Relaxed structures from a DFT study of interstitial He at the I3 (T2) stacking fault on (0001) in Ge (P63/mmc)

They can include metastable forms, forms that only their symmetry keeps from distorting, and reference structures, such as a clean host or a free molecule. Many lattices were held, and may come from another functional. Learned potentials proposed many of the starting structures, and made any amorphous part.

A periodic cell with the fault and a point defect at one site (192 Ge and 1 He atoms), relaxed in r2SCAN:
193
Lattice="11.9986 -6.9274 0 0 13.8548 0 0 0 26.3789" pbc="T T T"
Ge 6 -3.463 0.02
Ge 10 -3.463 0.019
Ge 0 0.001 0.02
Ge 4 0.001 0.019
Ge 7.999 0.001 0.017
Ge 2 3.465 0.017
Ge 6 3.465 0.02
Ge 9.999 3.464 0.018
Ge 0 6.928 0.021
Ge 4 6.928 0.018
Ge 7.999 6.928 0.019
Ge 1.999 10.392 0.017
Ge 11.997 -6.927 2.491
Ge 6 -3.464 2.491
Ge 9.999 -3.464 2.489
Ge 3.999 0 2.49
Ge 8 0 2.488
Ge 1.999 3.465 2.488
Ge 6 3.465 2.491
Ge 9.999 3.464 2.489
Ge 0 6.927 2.493
Ge 3.999 6.927 2.489
Ge 7.999 6.928 2.489
Ge 1.999 10.39 2.488
Ge 9.996 -5.773 3.321
Ge 7.999 -2.309 3.32
Ge 11.997 -2.31 3.321
Ge 1.997 1.156 3.317
Ge 6 1.155 3.317
Ge 9.998 1.155 3.321
Ge 3.998 4.618 3.321
Ge 8 4.619 3.321
Ge 1.999 8.081 3.321
Ge 5.998 8.081 3.321
Ge -0.001 11.545 3.321
Ge 3.998 11.543 3.317
Ge 7.999 -2.31 5.792
Ge 11.996 -2.31 5.793
Ge 1.993 1.157 5.787
Ge 6.003 1.156 5.787
Ge 9.998 1.154 5.793
Ge 3.997 4.618 5.792
Ge 7.998 4.618 5.793
Ge 11.996 4.617 5.792
Ge 1.998 8.08 5.793
Ge 5.998 8.08 5.793
Ge 9.996 8.081 5.793
Ge 3.997 11.539 5.786
Ge 6 -3.465 6.622
Ge 9.998 -3.464 6.625
Ge 3.999 0 6.594
Ge 8 -0.001 6.623
Ge 1.999 3.465 6.623
Ge 5.999 3.465 6.623
Ge 9.998 3.463 6.625
Ge -0.001 6.926 6.625
Ge 3.999 6.927 6.625
Ge 7.998 6.927 6.625
Ge 11.996 6.926 6.623
Ge 1.998 10.39 6.623
Ge 9.994 -3.463 9.099
Ge 3.998 -0.001 9.052
Ge 8 0.001 9.097
Ge 11.996 -0.001 9.099
Ge 1.995 3.464 9.097
Ge 6.001 3.464 9.097
Ge 10 3.464 9.099
Ge 3.997 6.922 9.099
Ge 7.997 6.926 9.099
Ge 11.993 6.929 9.097
Ge 1.998 10.386 9.097
Ge 5.997 10.385 9.096
Ge 7.994 -2.31 9.927
Ge 11.994 -2.31 9.927
Ge 1.99 1.157 9.921
Ge 6.004 1.157 9.921
Ge 9.998 1.154 9.927
Ge 3.997 4.614 9.928
Ge 7.999 4.618 9.926
Ge 1.997 8.077 9.926
Ge 5.996 8.077 9.926
Ge 9.994 8.082 9.926
Ge 0 11.546 9.927
Ge 3.997 11.536 9.921
He 4.001 0 11.554
Ge 7.999 -2.311 12.382
Ge 11.992 -2.303 12.38
Ge 1.957 1.177 12.396
Ge 6.039 1.177 12.396
Ge 10.006 1.155 12.38
Ge 3.999 4.618 12.382
Ge 8.002 4.624 12.379
Ge 11.997 4.617 12.382
Ge 1.995 8.073 12.379
Ge 6.002 8.073 12.379
Ge 9.989 8.081 12.379
Ge 3.999 11.497 12.395
Ge 11.968 -4.604 13.22
Ge 6.002 -1.159 13.212
Ge 9.994 -1.152 13.21
Ge 3.997 2.313 13.212
Ge 8.025 2.324 13.22
Ge 1.996 5.767 13.209
Ge 6 5.768 13.21
Ge 9.999 5.775 13.21
Ge 0.003 9.235 13.209
Ge 3.998 9.202 13.22
Ge 7.993 9.234 13.21
Ge 1.994 12.695 13.211
Ge 11.993 -4.617 15.695
Ge 6.001 -1.157 15.686
Ge 9.997 -1.155 15.687
Ge 3.998 2.311 15.687
Ge 8.002 2.31 15.695
Ge 1.998 5.77 15.687
Ge 5.999 5.771 15.688
Ge 9.998 5.772 15.687
Ge 0 9.235 15.687
Ge 3.999 9.23 15.695
Ge 7.997 9.236 15.687
Ge 1.996 12.697 15.686
Ge 3.999 -2.31 16.512
Ge 7.999 -2.31 16.516
Ge 11.997 -2.308 16.517
Ge 1.999 1.153 16.512
Ge 5.999 1.154 16.512
Ge 10.001 1.153 16.518
Ge 3.999 4.618 16.516
Ge 8 4.62 16.517
Ge 1.998 8.079 16.517
Ge 6.001 8.079 16.518
Ge 9.995 8.08 16.518
Ge -0.001 11.544 16.516
Ge 7.999 -2.31 18.968
Ge 11.997 -2.309 18.969
Ge 1.998 1.154 18.965
Ge 5.999 1.154 18.965
Ge 9.999 1.153 18.969
Ge 3.999 4.619 18.968
Ge 7.998 4.619 18.969
Ge 11.997 4.617 18.967
Ge 1.998 8.081 18.968
Ge 5.999 8.081 18.969
Ge 9.997 8.081 18.969
Ge 3.998 11.544 18.964
Ge 5.999 -3.464 19.794
Ge 9.999 -3.464 19.795
Ge 0 0 19.793
Ge 3.999 0 19.791
Ge 7.999 0 19.793
Ge 2 3.463 19.793
Ge 5.999 3.463 19.793
Ge 9.999 3.463 19.794
Ge 0 6.927 19.797
Ge 3.999 6.927 19.795
Ge 7.999 6.927 19.796
Ge 2 10.391 19.793
Ge 6 -3.463 22.267
Ge 10 -3.463 22.268
Ge 0.001 0.001 22.266
Ge 4 0 22.265
Ge 7.999 0.001 22.267
Ge 2 3.464 22.267
Ge 6 3.464 22.267
Ge 9.999 3.464 22.267
Ge 0.001 6.928 22.269
Ge 4 6.928 22.268
Ge 8 6.928 22.269
Ge 2 10.392 22.266
Ge 9.999 -5.773 23.098
Ge 3.999 -2.309 23.097
Ge 7.999 -2.309 23.097
Ge 2 1.155 23.097
Ge 5.998 1.155 23.097
Ge 9.998 1.155 23.097
Ge 0 4.619 23.098
Ge 3.999 4.618 23.097
Ge 7.999 4.618 23.098
Ge 2 8.082 23.098
Ge 5.999 8.082 23.098
Ge 0 11.546 23.097
Ge 9.998 -5.773 25.568
Ge 3.999 -2.309 25.568
Ge 7.999 -2.309 25.568
Ge 1.999 1.154 25.568
Ge 5.998 1.155 25.568
Ge 9.998 1.154 25.568
Ge -0.001 4.619 25.568
Ge 3.999 4.619 25.568
Ge 7.998 4.618 25.568
Ge 11.997 4.619 25.567
Ge 1.999 8.082 25.568
Ge 5.999 8.083 25.568

A periodic cell with the fault and a point defect at one site (192 Ge and 1 He atoms), relaxed in r2SCAN:
193
Lattice="11.9986 -6.9274 0 0 13.8548 0 0 0 26.3789" pbc="T T T"
Ge 6.001 -3.464 0.023
Ge 10.001 -3.465 0.021
Ge 0.002 0 0.023
Ge 4 -0.001 0.021
Ge 8 0 0.022
Ge 2.001 3.463 0.021
Ge 6 3.464 0.024
Ge 10 3.464 0.022
Ge 0.001 6.927 0.024
Ge 4.001 6.928 0.021
Ge 8.001 6.927 0.021
Ge 2.001 10.392 0.021
Ge 6 -3.464 2.495
Ge 10.001 -3.464 2.492
Ge 0.001 0 2.495
Ge 4 -0.001 2.492
Ge 8 0 2.493
Ge 2 3.463 2.492
Ge 6 3.463 2.496
Ge 10 3.464 2.493
Ge 0.001 6.927 2.495
Ge 4.001 6.927 2.492
Ge 8.001 6.927 2.492
Ge 2.001 10.391 2.492
Ge 9.999 -5.774 3.325
Ge 3.999 -2.31 3.325
Ge 8 -2.31 3.323
Ge 2 1.154 3.325
Ge 5.999 1.152 3.324
Ge 9.998 1.155 3.324
Ge 0 4.617 3.325
Ge 3.998 4.618 3.324
Ge 8 4.618 3.326
Ge 2.001 8.082 3.323
Ge 6 8.08 3.323
Ge 0 11.545 3.325
Ge 8 -2.311 5.794
Ge 1.999 1.153 5.797
Ge 5.999 1.152 5.795
Ge 9.998 1.154 5.795
Ge 0 4.617 5.797
Ge 3.998 4.617 5.795
Ge 7.999 4.617 5.798
Ge 2.001 8.082 5.795
Ge 6 8.079 5.794
Ge 9.999 8.08 5.796
Ge 0 11.545 5.797
Ge 3.999 11.544 5.797
Ge 6.001 -3.466 6.623
Ge 9.999 -3.465 6.628
Ge 0.001 -0.001 6.63
Ge 4 -0.001 6.628
Ge 8 -0.001 6.626
Ge 2.001 3.462 6.628
Ge 5.999 3.461 6.624
Ge 10 3.463 6.629
Ge 0.001 6.929 6.624
Ge 4.001 6.927 6.626
Ge 8 6.927 6.628
Ge 2 10.391 6.628
Ge 9.997 -3.466 9.103
Ge 3.998 -0.001 9.103
Ge 7.998 -0.001 9.1
Ge 11.997 0.004 9.097
Ge 1.999 3.462 9.102
Ge 5.995 3.461 9.097
Ge 9.999 3.463 9.103
Ge 3.999 6.926 9.1
Ge 7.999 6.927 9.103
Ge 1.998 10.39 9.103
Ge 6.003 10.387 9.096
Ge -0.001 13.853 9.105
Ge 7.998 -2.31 9.928
Ge 11.996 -2.305 9.919
Ge 1.998 1.153 9.935
Ge 5.997 1.152 9.928
Ge 9.996 1.153 9.929
Ge 3.997 4.617 9.928
Ge 7.993 4.614 9.92
Ge 11.997 4.617 9.935
Ge 1.999 8.08 9.928
Ge 5.998 8.079 9.928
Ge 9.998 8.08 9.935
Ge 4.003 11.541 9.919
Ge 10 -5.774 12.389
Ge 4.02 -2.32 12.368
Ge 8.002 -2.308 12.381
Ge 1.998 1.153 12.389
Ge 5.997 1.153 12.381
Ge 9.997 1.158 12.382
Ge 0 4.641 12.368
Ge 3.996 4.618 12.381
Ge 7.978 4.607 12.369
Ge 2.002 8.085 12.381
Ge 6.001 8.08 12.381
Ge 0 11.547 12.389
Ge 7.999 -4.618 13.208
Ge 2.033 -1.175 13.202
Ge 6.004 -1.155 13.209
Ge 9.997 -1.149 13.209
Ge -0.001 2.347 13.202
Ge 3.998 2.309 13.209
Ge 7.994 2.305 13.209
Ge 2 5.778 13.209
Ge 5.993 5.772 13.209
Ge 9.964 5.752 13.202
Ge 0 9.236 13.209
Ge 4.003 9.233 13.209
He 0 0.002 14.447
Ge 7.997 -4.617 15.685
Ge 11.997 -4.58 15.693
Ge 6.003 -1.155 15.686
Ge 9.997 -1.15 15.686
Ge 3.998 2.31 15.686
Ge 7.994 2.305 15.687
Ge 2 5.778 15.687
Ge 5.993 5.772 15.687
Ge 9.964 5.753 15.693
Ge -0.001 9.235 15.686
Ge 4.002 9.233 15.686
Ge 2.033 12.679 15.693
Ge 9.999 -5.773 16.504
Ge 4.02 -2.32 16.527
Ge 8.002 -2.309 16.514
Ge 1.997 1.154 16.506
Ge 5.996 1.153 16.515
Ge 9.997 1.158 16.514
Ge 0 4.641 16.527
Ge 3.996 4.619 16.515
Ge 7.979 4.607 16.528
Ge 2.001 8.085 16.515
Ge 6.001 8.08 16.514
Ge 0 11.546 16.506
Ge 4.002 -2.312 18.977
Ge 7.999 -2.309 18.967
Ge 11.997 -2.305 18.977
Ge 1.997 1.153 18.96
Ge 5.997 1.154 18.968
Ge 9.997 1.154 18.967
Ge 3.996 4.618 18.968
Ge 7.992 4.615 18.977
Ge 11.997 4.617 18.959
Ge 1.998 8.082 18.968
Ge 5.998 8.081 18.967
Ge 9.997 8.081 18.959
Ge 6.003 -3.466 19.798
Ge 9.997 -3.466 19.793
Ge 3.997 0.001 19.793
Ge 7.998 0 19.795
Ge 1.999 3.462 19.794
Ge 5.994 3.462 19.799
Ge 9.999 3.464 19.793
Ge -0.001 6.931 19.799
Ge 3.999 6.928 19.795
Ge 7.999 6.928 19.793
Ge 11.997 6.927 19.788
Ge 1.998 10.391 19.793
Ge 6.002 -3.465 22.27
Ge 9.999 -3.465 22.267
Ge 0 -0.001 22.263
Ge 4 0 22.267
Ge 7.999 0 22.269
Ge 2 3.463 22.268
Ge 5.998 3.463 22.272
Ge 9.999 3.464 22.268
Ge 0 6.929 22.271
Ge 4 6.928 22.269
Ge 8 6.927 22.267
Ge 2 10.391 22.267
Ge 10 -5.774 23.097
Ge 3.999 -2.31 23.097
Ge 8 -2.31 23.1
Ge 1.998 1.153 23.098
Ge 5.998 1.153 23.101
Ge 9.998 1.155 23.101
Ge -0.001 4.618 23.098
Ge 3.998 4.618 23.101
Ge 7.998 4.618 23.098
Ge 1.999 8.082 23.1
Ge 5.999 8.081 23.1
Ge -0.001 11.545 23.098
Ge 10 -5.774 25.569
Ge 4 -2.31 25.569
Ge 8 -2.31 25.571
Ge 2 1.153 25.569
Ge 5.999 1.154 25.572
Ge 9.999 1.154 25.571
Ge 0.001 4.618 25.569
Ge 4 4.618 25.571
Ge 7.999 4.617 25.57
Ge 2 8.082 25.571
Ge 6 8.081 25.571
Ge 0 11.545 25.569

A periodic cell with the fault and a point defect at one site (192 Ge and 1 He atoms), relaxed in r2SCAN:
193
Lattice="11.9986 -6.9274 0 0 13.8548 0 0 0 26.3789" pbc="T T T"
Ge 10 -3.47 0.022
Ge 4 -0.006 0.022
Ge 8 -0.006 0.022
Ge 2 3.457 0.021
Ge 5.999 3.457 0.024
Ge 10 3.457 0.023
Ge 0.001 6.92 0.024
Ge 4 6.92 0.022
Ge 8 6.921 0.022
Ge 2.001 10.384 0.022
Ge 6 10.384 0.024
Ge 0.001 13.849 0.024
Ge 9.999 -3.471 2.493
Ge 4 -0.005 2.493
Ge 7.999 -0.007 2.493
Ge 2 3.457 2.493
Ge 5.999 3.457 2.496
Ge 9.999 3.457 2.493
Ge 0.001 6.921 2.496
Ge 3.999 6.92 2.493
Ge 7.999 6.921 2.493
Ge 2 10.385 2.493
Ge 5.999 10.385 2.495
Ge 0 13.849 2.496
Ge 7.999 -2.316 3.324
Ge 2 1.148 3.325
Ge 5.999 1.147 3.325
Ge 9.998 1.148 3.324
Ge -0.001 4.61 3.325
Ge 3.997 4.611 3.325
Ge 7.999 4.611 3.324
Ge 2 8.075 3.326
Ge 5.998 8.075 3.324
Ge 9.997 8.075 3.325
Ge -0.001 11.539 3.324
Ge 3.998 11.54 3.324
Ge 7.999 -2.316 5.795
Ge 1.998 1.149 5.797
Ge 5.998 1.147 5.797
Ge 9.999 1.149 5.795
Ge -0.001 4.611 5.797
Ge 3.997 4.611 5.797
Ge 7.998 4.611 5.795
Ge 11.997 4.612 5.795
Ge 1.999 8.076 5.797
Ge 5.997 8.075 5.795
Ge 9.997 8.076 5.797
Ge 3.999 11.54 5.795
Ge 9.999 -3.469 6.629
Ge 3.998 -0.006 6.628
Ge 8.001 -0.007 6.624
Ge 1.999 3.458 6.631
Ge 5.999 3.458 6.628
Ge 9.999 3.458 6.627
Ge 0 6.921 6.628
Ge 3.999 6.92 6.628
Ge 7.997 6.921 6.624
Ge 2 10.387 6.624
Ge 5.999 10.385 6.626
Ge 0 13.849 6.628
Ge 9.998 -3.469 9.103
Ge 3.997 -0.006 9.103
Ge 8.002 -0.009 9.096
Ge 1.999 3.457 9.106
Ge 5.997 3.457 9.102
Ge 9.997 3.457 9.101
Ge -0.001 6.92 9.102
Ge 3.998 6.919 9.103
Ge 7.993 6.919 9.097
Ge 1.999 10.389 9.096
Ge 5.998 10.384 9.1
Ge 0 13.849 9.102
Ge 7.997 -2.317 9.928
Ge 11.997 -2.316 9.935
Ge 1.997 1.147 9.936
Ge 6.002 1.144 9.919
Ge 9.998 1.148 9.928
Ge 3.997 4.61 9.936
Ge 7.996 4.61 9.928
Ge 11.996 4.612 9.928
Ge 1.998 8.081 9.919
Ge 5.996 8.075 9.928
Ge 9.992 8.072 9.918
Ge 3.998 11.539 9.928
Ge 8 -2.318 12.381
Ge 6.018 1.138 12.368
Ge 10.001 1.149 12.381
Ge 1.998 1.15 12.391
Ge 0.001 4.612 12.389
Ge 3.998 4.611 12.39
Ge 7.996 4.61 12.382
Ge 11.996 4.615 12.381
Ge 1.999 8.099 12.368
Ge 5.995 8.076 12.381
Ge 9.977 8.064 12.367
Ge 4 11.543 12.381
Ge 11.961 -4.643 13.201
Ge 6.002 -1.164 13.209
Ge 9.997 -1.161 13.209
Ge 4.031 2.282 13.203
Ge 8.003 2.301 13.209
Ge 11.996 2.308 13.209
Ge 1.999 5.805 13.202
Ge 5.998 5.767 13.21
Ge 9.993 5.763 13.209
Ge 3.999 9.236 13.209
Ge 7.992 9.229 13.209
Ge 1.998 12.693 13.209
He 2.002 3.458 14.449
Ge 11.964 -4.644 15.693
Ge 6.003 -1.165 15.686
Ge 9.998 -1.16 15.686
Ge 4.034 2.282 15.694
Ge 8.004 2.302 15.686
Ge 11.997 2.308 15.687
Ge 1.999 5.805 15.694
Ge 5.998 5.767 15.687
Ge 9.994 5.762 15.687
Ge 4 9.236 15.687
Ge 7.993 9.228 15.686
Ge 1.999 12.693 15.687
Ge 8.002 -2.318 16.514
Ge 6.021 1.137 16.528
Ge 10.002 1.149 16.515
Ge 2 1.15 16.505
Ge 0.001 4.611 16.506
Ge 3.998 4.611 16.507
Ge 7.997 4.61 16.515
Ge 11.997 4.615 16.516
Ge 2 8.099 16.528
Ge 5.996 8.076 16.515
Ge 9.979 8.064 16.527
Ge 4.001 11.543 16.515
Ge 7.998 -2.317 18.967
Ge 1.998 1.148 18.96
Ge 6.003 1.145 18.977
Ge 9.999 1.148 18.968
Ge -0.001 4.611 18.96
Ge 3.998 4.611 18.961
Ge 7.998 4.611 18.968
Ge 11.997 4.612 18.969
Ge 1.999 8.081 18.977
Ge 5.997 8.076 18.968
Ge 9.992 8.072 18.977
Ge 3.999 11.54 18.968
Ge 9.999 -3.47 19.793
Ge 3.998 -0.006 19.793
Ge 8.003 -0.009 19.799
Ge 1.999 3.457 19.79
Ge 5.998 3.458 19.794
Ge 9.998 3.457 19.796
Ge 0 6.92 19.793
Ge 3.999 6.919 19.794
Ge 7.994 6.919 19.8
Ge 1.999 10.389 19.8
Ge 5.999 10.385 19.795
Ge 0 13.849 19.794
Ge 10 -3.47 22.267
Ge 4 -0.006 22.267
Ge 8.002 -0.007 22.272
Ge 2.001 3.457 22.265
Ge 6 3.458 22.268
Ge 9.999 3.457 22.27
Ge 0.001 6.92 22.267
Ge 4 6.92 22.268
Ge 7.998 6.92 22.272
Ge 2 10.387 22.273
Ge 6 10.385 22.269
Ge 0.001 13.849 22.268
Ge 7.999 -2.317 23.1
Ge 2 1.148 23.099
Ge 5.999 1.147 23.098
Ge 10 1.147 23.101
Ge 0.001 4.611 23.098
Ge 3.998 4.611 23.098
Ge 7.998 4.61 23.101
Ge 1.999 8.075 23.099
Ge 5.998 8.075 23.101
Ge 9.999 8.075 23.099
Ge -0.001 11.54 23.101
Ge 4 11.54 23.1
Ge 7.999 -2.317 25.571
Ge 1.999 1.147 25.57
Ge 5.999 1.148 25.57
Ge 10 1.147 25.572
Ge 0 4.611 25.57
Ge 3.999 4.611 25.57
Ge 7.998 4.61 25.573
Ge 1.999 8.075 25.57
Ge 5.999 8.075 25.572
Ge 9.999 8.075 25.57
Ge 0 11.539 25.572
Ge 4 11.539 25.571

A periodic cell with the fault and a point defect at one site (192 Ge and 1 He atoms), relaxed in r2SCAN:
193
Lattice="11.9986 -6.9274 0 0 13.8548 0 0 0 26.3789" pbc="T T T"
Ge 9.995 -3.46 0.021
Ge 0.001 0.001 0.023
Ge 4.001 -0.038 0.016
Ge 8.001 0.002 0.021
Ge 11.995 0.006 0.024
Ge 1.966 3.485 0.016
Ge 6.035 3.486 0.016
Ge 10.006 3.468 0.021
Ge 4.001 6.93 0.021
Ge 8.005 6.933 0.021
Ge 2 10.387 0.021
Ge 6.003 10.386 0.023
He 4.004 2.313 1.256
Ge 9.994 -3.46 2.493
Ge 0.002 0.001 2.495
Ge 4.001 -0.038 2.501
Ge 8.001 0.002 2.493
Ge 11.996 0.006 2.496
Ge 1.967 3.485 2.501
Ge 6.035 3.485 2.502
Ge 10.006 3.468 2.493
Ge 4.002 6.929 2.493
Ge 8.005 6.933 2.492
Ge 2 10.386 2.493
Ge 6.003 10.387 2.495
Ge 10.001 -5.768 3.326
Ge 7.997 -2.307 3.326
Ge 11.978 -2.297 3.339
Ge 2.002 1.157 3.318
Ge 5.999 1.156 3.317
Ge 9.997 1.16 3.326
Ge 4 4.618 3.317
Ge 8.02 4.632 3.338
Ge 1.999 8.08 3.326
Ge 6.002 8.079 3.325
Ge 0.005 11.546 3.326
Ge 3.999 11.522 3.338
Ge 9.999 -5.771 5.798
Ge 7.999 -2.308 5.798
Ge 11.994 -2.306 5.807
Ge 2 1.156 5.791
Ge 6 1.155 5.79
Ge 9.999 1.157 5.798
Ge 4 4.621 5.79
Ge 8.004 4.622 5.807
Ge 2 8.082 5.798
Ge 6.001 8.082 5.797
Ge 0.001 11.546 5.798
Ge 3.999 11.542 5.806
Ge 6.002 -3.464 6.631
Ge 9.997 -3.463 6.633
Ge 0.003 0.003 6.627
Ge 4.001 0.002 6.625
Ge 8 0.002 6.628
Ge 2.002 3.465 6.624
Ge 6 3.465 6.624
Ge 10.003 3.465 6.633
Ge 0.001 6.932 6.632
Ge 4.001 6.928 6.627
Ge 8.001 6.932 6.632
Ge 1.999 10.391 6.633
Ge 5.999 -3.465 9.104
Ge 9.997 -3.464 9.106
Ge 0.001 0 9.102
Ge 3.999 0 9.099
Ge 7.998 0 9.102
Ge 2 3.463 9.099
Ge 5.999 3.464 9.099
Ge 10 3.463 9.106
Ge -0.001 6.928 9.105
Ge 4 6.927 9.101
Ge 7.999 6.928 9.106
Ge 1.998 10.39 9.106
Ge 9.999 -5.774 9.931
Ge 3.998 -2.309 9.928
Ge 7.997 -2.309 9.931
Ge 1.999 1.154 9.928
Ge 5.997 1.154 9.928
Ge 9.997 1.153 9.931
Ge -0.001 4.617 9.929
Ge 3.999 4.617 9.928
Ge 7.998 4.618 9.929
Ge 1.999 8.08 9.931
Ge 5.998 8.081 9.931
Ge -0.001 11.546 9.932
Ge 9.999 -5.774 12.383
Ge 3.999 -2.31 12.381
Ge 7.998 -2.31 12.383
Ge 2 1.154 12.381
Ge 5.999 1.153 12.381
Ge 9.998 1.153 12.383
Ge 0.001 4.617 12.381
Ge 3.999 4.616 12.381
Ge 7.998 4.616 12.382
Ge 2 8.08 12.383
Ge 5.998 8.08 12.383
Ge 0 11.545 12.383
Ge 5.998 -1.156 13.209
Ge 9.998 -1.157 13.209
Ge 0 2.307 13.209
Ge 3.999 2.307 13.21
Ge 7.998 2.307 13.209
Ge 1.999 5.77 13.209
Ge 5.998 5.77 13.209
Ge 9.997 5.771 13.209
Ge -0.001 9.235 13.209
Ge 3.998 9.235 13.209
Ge 7.998 9.234 13.208
Ge 1.999 12.699 13.209
Ge 5.997 -1.156 15.686
Ge 9.998 -1.158 15.686
Ge -0.001 2.306 15.686
Ge 3.998 2.306 15.687
Ge 7.996 2.306 15.686
Ge 11.997 2.306 15.686
Ge 1.999 5.77 15.686
Ge 5.997 5.769 15.686
Ge 9.996 5.769 15.686
Ge 3.998 9.235 15.686
Ge 7.997 9.233 15.686
Ge 1.998 12.699 15.686
Ge 7.998 -2.311 16.512
Ge 1.999 1.153 16.515
Ge 5.998 1.152 16.515
Ge 9.997 1.152 16.512
Ge 0 4.615 16.514
Ge 3.998 4.616 16.516
Ge 7.998 4.615 16.514
Ge 1.999 8.08 16.512
Ge 5.998 8.079 16.512
Ge 9.998 8.079 16.512
Ge -0.001 11.544 16.512
Ge 3.998 11.544 16.514
Ge 7.997 -2.31 18.964
Ge 11.997 -2.311 18.967
Ge 1.999 1.154 18.968
Ge 5.996 1.153 18.968
Ge 9.995 1.153 18.964
Ge 3.997 4.616 18.969
Ge 7.996 4.616 18.967
Ge 11.997 4.617 18.964
Ge 1.998 8.08 18.964
Ge 5.997 8.08 18.964
Ge 9.998 8.08 18.964
Ge 3.998 11.545 18.966
Ge 9.996 -3.465 19.79
Ge 0 -0.001 19.794
Ge 3.998 -0.001 19.796
Ge 7.997 -0.001 19.794
Ge 11.997 0 19.789
Ge 1.998 3.463 19.797
Ge 5.998 3.462 19.797
Ge 9.999 3.462 19.789
Ge 3.998 6.926 19.794
Ge 7.998 6.927 19.789
Ge 1.998 10.389 19.79
Ge 5.999 10.389 19.789
Ge 6.001 -3.465 22.262
Ge 9.996 -3.463 22.263
Ge 0.002 0.001 22.268
Ge 4 0.001 22.272
Ge 7.998 0.002 22.268
Ge 2.001 3.464 22.273
Ge 5.998 3.464 22.272
Ge 10.002 3.464 22.262
Ge -0.001 6.93 22.262
Ge 4 6.927 22.268
Ge 8.001 6.931 22.262
Ge 1.998 10.389 22.263
Ge 9.999 -5.772 23.097
Ge 7.997 -2.309 23.097
Ge 11.993 -2.306 23.089
Ge 1.999 1.154 23.106
Ge 5.999 1.154 23.106
Ge 9.998 1.156 23.097
Ge 3.999 4.619 23.106
Ge 8.003 4.621 23.088
Ge 1.998 8.081 23.097
Ge 6 8.081 23.097
Ge 0.001 11.546 23.097
Ge 3.999 11.54 23.089
Ge 10.001 -5.769 25.569
Ge 7.996 -2.308 25.569
Ge 11.979 -2.295 25.557
Ge 2.001 1.157 25.58
Ge 5.998 1.156 25.579
Ge 9.998 1.159 25.569
Ge 4 4.618 25.58
Ge 8.02 4.631 25.556
Ge 1.998 8.079 25.569
Ge 6.001 8.08 25.569
Ge 0.004 11.547 25.569
Ge 4.001 11.522 25.557
